Relaxed surfaces of Cr2Ge2Ni2O9 (P-3c1)

Miller indices refer to the conventional cell with roughly a = 5.0 Å, c = 13.4 Å. A slab's termination, or an adsorbate's site, needn't be the most stable one. Unless it was free, the lattice is the bulk crystal's, which may come from another functional.

A (01-12) slab (12 Cr, 12 Ge, 12 Ni and 54 O atoms, net moment 12 μB), relaxed in r2SCAN+U:
90
Lattice="4.9851 0 0 0 15.92 0 0 0 23.9572" pbc="T T F"
O 4.105 2.131 7.201
O 3.373 10.091 7.201
O 3.187 4.841 7.336
O 4.203 7.511 7.302
O 4.291 12.801 7.336
O 3.275 15.471 7.302
Ni 4.871 3.925 7.63
Ni 2.607 11.885 7.63
Cr 2.533 6.619 7.66
Cr 4.945 14.579 7.66
Ge 2.685 1.285 7.791
Ge 4.793 9.245 7.791
O 1.102 0.235 8.205
O 1.391 8.195 8.205
O 1.632 2.813 8.285
O 0.995 5.466 8.308
O 0.861 10.773 8.285
O 1.497 13.426 8.308
Ni 0.048 1.708 9.043
Ge 2.458 4.356 8.999
Ni 2.444 9.668 9.043
Ge 0.034 12.316 8.999
Cr 4.968 6.978 9.071
Cr 2.51 14.938 9.071
O 3.191 6.187 9.416
O 4.286 14.147 9.416
O 3.253 0.851 9.494
O 4.224 8.811 9.494
O 4.133 3.621 9.565
O 3.345 11.581 9.565
O 1.647 4.388 10.727
O 0.845 12.348 10.727
O 0.76 1.852 10.896
O 0.708 7.092 10.932
O 1.732 9.812 10.896
O 1.784 15.052 10.932
Ge 4.98 3.621 11.243
Ge 2.498 11.581 11.243
Cr 2.492 0.981 11.277
Ni 2.479 6.284 11.261
Cr 0 8.941 11.277
Ni 0.013 14.244 11.261
O 3.533 2.516 11.936
O 3.944 10.476 11.936
O 4.145 5.151 11.979
O 3.533 7.786 12.021
O 3.332 13.111 11.979
O 3.944 15.746 12.021
Cr 0 1.361 12.681
Ni 2.479 4.017 12.696
Ge 4.98 6.68 12.714
Cr 2.492 9.321 12.681
Ni 0.013 11.977 12.696
Ge 2.498 14.64 12.714
O 0.708 3.209 13.025
O 1.784 11.169 13.025
O 1.732 0.49 13.061
O 0.76 8.45 13.061
O 1.647 5.914 13.23
O 0.845 13.874 13.23
O 4.133 6.68 14.392
O 3.345 14.64 14.392
O 4.224 1.491 14.463
O 3.191 4.115 14.541
O 3.253 9.451 14.463
O 4.286 12.075 14.541
Ni 2.444 0.634 14.914
Cr 4.968 3.323 14.887
Ni 0.048 8.594 14.914
Cr 2.51 11.283 14.887
Ge 2.458 5.945 14.958
Ge 0.034 13.905 14.958
O 0.995 4.835 15.649
O 1.497 12.795 15.649
O 1.632 7.489 15.672
O 0.861 15.449 15.672
O 1.391 2.106 15.753
O 1.102 10.066 15.753
Ge 4.793 1.056 16.166
Ge 2.685 9.016 16.166
Cr 2.533 3.683 16.297
Ni 4.871 6.377 16.327
Cr 4.945 11.643 16.297
Ni 2.607 14.337 16.327
O 3.187 5.46 16.621
O 4.291 13.42 16.621
O 4.203 2.79 16.655
O 3.275 10.75 16.655
O 3.373 0.211 16.756
O 4.105 8.171 16.756

A (0001) slab (4 Cr, 4 Ge, 4 Ni and 18 O atoms, net moment 4 μB), relaxed in r2SCAN+U with the first 12 atoms held:
30
Lattice="4.9851 0 0 -2.4926 4.3173 0 0 0 27.2144" pbc="T T F"
Ni 0 0 11.135
Ge 2.493 1.439 11.576
O 1.665 0 12.481
O -0.833 1.442 12.481
O 1.66 2.875 12.481
Ge 0 2.878 13.387
Ni 0 0 13.828
O 0.739 1.628 14.687
O -1.452 2.863 14.687
O 0.713 4.143 14.687
Cr 2.493 1.439 15.576
Cr 0 2.878 16.074
Ni 0 0 7.598
O -0.865 1.562 8.09
O 1.573 2.787 8.09
O -0.707 4.286 8.09
Cr 2.493 1.439 8.885
Cr 0 2.878 9.262
O 3.193 0.162 10.278
O 1.037 1.471 10.278
O 3.248 2.684 10.278
O 1.758 0.169 16.968
O 3.959 1.438 16.968
O 1.76 2.71 16.968
Ni 0 0 17.955
Ge 2.493 1.439 18.23
O 3.295 0.044 19.174
O 0.883 1.442 19.174
O 3.3 2.832 19.174
Ge 0 2.878 19.805

A (01-13) slab (16 Cr, 16 Ge, 16 Ni and 72 O atoms, net moment 16 μB), relaxed in r2SCAN+U with the first 52 atoms held:
120
Lattice="4.9851 0 0 -2.4926 18.6182 0 0 0 28.1188" pbc="T T F"
O 4.272 2.307 11.419
Cr 0 4.183 11.363
Ge 2.493 10.06 11.681
O 3.231 11.864 11.675
O 1.041 5.813 11.767
O 0.833 18.216 11.792
Ni 2.493 1.568 11.892
Ni 0 7.442 12.214
O 1.452 3.197 12.338
O -0.833 9.412 12.313
O 1.754 15.764 12.431
Ge 2.493 17.568 12.424
Cr 2.493 4.827 12.743
O 3.206 6.703 12.686
O 0.827 0.601 12.828
Cr 0 14.994 12.913
O 0.713 13.118 12.97
Ge 0 2.253 13.232
O 4.247 4.056 13.225
O 1.66 10.409 13.343
O -1.041 16.623 13.318
Ni 2.493 12.379 13.442
Ni 0 18.252 13.765
O 3.325 1.604 13.864
O -1.452 14.008 13.889
O 0.739 7.957 13.982
Ge 0 9.76 13.975
O 1.78 17.513 14.237
Cr 2.493 15.638 14.293
O -0.827 11.412 14.379
O 1.78 5.311 14.52
Cr 2.493 7.186 14.464
Ge 0 13.064 14.783
O 0.739 14.867 14.776
O 0.833 2.601 14.894
O 3.534 8.816 14.869
Ni 0 4.572 14.993
Ni 2.493 10.445 15.315
O 3.944 6.2 15.439
O 1.66 12.415 15.415
O 1.754 0.149 15.532
Ge 2.493 1.953 15.526
Cr 0 7.83 15.844
O 0.713 9.706 15.788
O 3.32 3.604 15.93
Cr 2.493 17.997 16.015
O -1.78 16.121 16.071
Ge 2.493 5.256 16.333
O 1.754 7.06 16.327
O 3.944 1.009 16.42
O -0.833 13.412 16.444
Ni 0 15.382 16.544
O 1.506 4.491 7.129
O 0.766 1.899 7.806
Ge 0.182 3.715 7.879
O 4.155 5.356 8.157
Cr 2.451 1.17 8.308
O -0.68 17.969 8.353
O 3.578 2.845 8.498
Ge 0.021 6.81 8.679
O -1.613 15.299 8.732
Ni 2.611 17.156 8.812
Ni 2.5 4.552 8.913
O 3.992 0.164 9.201
O 1.701 6.479 9.236
O -0.76 12.786 9.334
Ge -0.183 14.6 9.463
Cr 0.017 1.809 9.625
O 0.772 3.681 9.659
O 0.864 16.179 9.686
O 3.214 10.164 9.915
Cr 2.563 11.976 9.864
O 1.791 1.086 10.12
O 1.41 13.634 10.094
Ge 0.036 17.85 10.079
O -0.837 7.454 10.22
Ni -0.053 9.405 10.389
Ni 2.452 15.259 10.626
O 3.241 4.979 10.843
O 1.03 11.007 10.755
O -1.64 17.221 10.781
Ge 2.482 6.748 10.884
Cr 0.009 12.63 11.168
O -0.759 14.491 11.216
O 1.636 8.424 11.256
Ni 0.006 2.64 16.891
O 0.838 4.614 16.976
O 3.198 10.924 17.091
Ge 2.46 12.774 17.131
O 1.077 16.968 17.115
Cr 2.513 0.044 17.438
O 1.773 1.884 17.371
O -0.762 8.343 17.537
O 1.59 14.417 17.532
Cr -0.009 10.206 17.59
Ge 2.606 15.991 17.774
O -1.761 17.864 17.944
O 3.358 5.623 17.968
O 0.999 11.841 18.023
Ni 2.45 7.581 18.122
Ni -0.12 13.483 18.399
O -0.926 15.332 18.495
O 4.214 3.142 18.646
Ge 0.057 4.993 18.664
O 1.397 9.197 18.663
Cr 2.539 10.835 18.901
O 3.184 12.649 18.861
O 3.153 0.474 19.139
O 0.867 6.668 19.054
Cr 2.444 2.305 19.284
Ge -0.189 8.232 19.29
O -0.773 10.043 19.424
Ni 4.952 0.189 19.451
O 1.494 4.073 19.551
Ni 2.611 5.683 19.916
O 3.366 7.538 20.024
O 0.888 1.611 20.196
Cr -0.181 3.094 20.444
O -0.646 4.929 20.399
O 3.335 2.482 20.988

A (11-23) slab (20 Cr, 20 Ge, 20 Ni and 90 O atoms, net moment 16 μB), relaxed in r2SCAN+U:
150
Lattice="8.6345 0 0 4.3173 15.3234 0 0 0 24.9542" pbc="T T F"
Ge 10.28 6.652 7.134
Ni 8.817 1.426 7.505
Cr 11.682 11.768 7.523
O 1.537 4.9 7.777
O 2.873 10.013 7.767
O 7.112 14.823 7.85
O 6.026 9.691 7.903
O 4.295 14.912 7.973
O 10.029 14.906 7.996
O 4.271 2.241 8.066
O 6.891 4.678 8.096
O 8.478 9.789 8.073
Ni 8.628 13.491 8.089
O 4.469 4.695 8.168
O 5.779 7.229 8.185
Ge 7.247 8.354 8.236
Ni 4.328 8.702 8.216
O 4.56 12.38 8.241
O 1.612 2.183 8.337
Cr 5.729 3.242 8.334
Cr 2.86 3.612 8.276
O 8.569 7.089 8.273
O 7.072 12.34 8.255
O 7.185 1.849 8.434
O 2.923 7.203 8.39
O 10.098 12.136 8.419
Ge 5.816 13.756 8.384
Ni 8.602 5.107 9.012
Ni 4.275 0.527 9.098
Ge 5.687 5.733 9.128
Cr 10.047 10.196 9.085
Ge 11.393 15.246 9.074
Cr 7.158 10.738 9.17
O 7.216 8.772 10.024
O 5.778 3.444 10.073
Cr 1.473 1.968 10.188
O 2.728 3.525 10.191
O 8.817 3.51 10.244
Ge 2.896 7.125 10.197
O 4.16 8.631 10.215
O 10.244 8.622 10.225
O 11.507 13.71 10.167
O 5.766 13.756 10.221
O 8.658 13.775 10.157
Ni 4.326 12.186 10.253
O 5.953 0.782 10.394
O 8.516 0.811 10.357
O 7.132 5.878 10.425
Ni 8.65 7.443 10.42
O 8.787 11.125 10.352
O 11.304 11.094 10.411
Cr 7.248 2.277 10.455
O 4.362 5.944 10.468
O 10.079 5.914 10.472
Ge 10.049 12.561 10.456
O 2.893 0.699 10.615
O 5.812 10.951 10.645
Ni 4.33 3.976 11.274
Cr 5.762 9.062 11.274
Ge 7.233 14.189 11.301
Ge 1.417 4.34 11.468
Cr 2.878 9.466 11.513
Ni 4.32 14.554 11.521
O 1.477 2.497 12.124
O 2.876 7.547 12.1
Ge 7.159 5.887 12.322
O 5.949 7.392 12.347
Ni 8.619 10.96 12.35
O 10.073 12.536 12.338
O 4.341 12.563 12.328
O 7.208 12.578 12.314
Cr 5.744 0.729 12.354
O 4.496 2.317 12.397
O 7.009 2.269 12.392
O 8.457 7.336 12.389
Cr 2.89 1.215 12.6
O 2.879 4.731 12.616
O 5.744 4.689 12.64
O 8.611 4.704 12.626
Ni 4.333 6.306 12.605
O 4.495 9.931 12.565
O 7.003 9.875 12.607
Ge 5.793 11.38 12.633
O 5.943 14.998 12.562
O 8.456 14.95 12.558
O 11.475 14.769 12.831
O 10.076 9.72 12.855
Ni 8.632 2.713 13.433
Cr 10.074 7.801 13.441
Ge 11.534 12.927 13.487
Ge 5.718 3.078 13.654
Cr 7.19 8.205 13.68
Ni 8.622 13.291 13.68
O 5.742 1.245 14.339
O 7.14 6.316 14.309
Ge 2.902 4.706 14.498
O 10.282 6.173 14.544
Ni 4.301 9.824 14.534
O 8.59 11.323 14.486
O 5.82 11.389 14.529
O 11.507 11.353 14.482
Cr 5.704 14.99 14.5
O 8.753 1.133 14.597
O 2.681 1.161 14.56
O 4.165 6.142 14.602
O 7.186 3.511 14.734
Ni 8.625 5.081 14.701
O 2.707 8.645 14.729
O 8.792 8.636 14.739
O 4.134 13.757 14.71
O 4.294 3.492 14.798
O 1.444 3.557 14.787
Ge 10.056 10.142 14.757
O 10.223 13.742 14.763
Cr 11.479 15.299 14.766
O 5.736 8.495 14.931
O 7.174 13.823 14.881
Cr 5.794 6.529 15.784
Ge 7.265 11.534 15.827
Ni 4.359 1.416 15.856
Ge 1.558 2.021 15.881
Cr 2.905 7.07 15.869
Ni 4.349 12.16 15.942
O 1.45 0.094 16.52
O 2.853 5.131 16.535
Ge 7.136 3.511 16.571
O 10.029 10.064 16.564
Cr 7.223 14.024 16.621
O 11.34 15.084 16.617
O 5.879 4.927 16.699
O 8.391 4.887 16.713
Ni 8.623 8.565 16.739
Ge 5.704 8.913 16.719
O 4.382 10.178 16.681
Cr 10.091 13.655 16.678
O 7.173 10.038 16.769
O 8.483 12.572 16.786
Ni 4.324 3.776 16.865
O 4.474 7.478 16.881
O 6.06 12.589 16.859
O 8.681 15.026 16.888
O 2.923 2.361 16.959
O 8.657 2.355 16.981
O 5.84 2.444 17.104
O 6.926 7.576 17.051
O 10.079 7.253 17.187
O 11.415 12.367 17.177
Ni 8.452 0.518 17.449
Cr 9.904 5.499 17.432
Ge 11.306 10.615 17.821
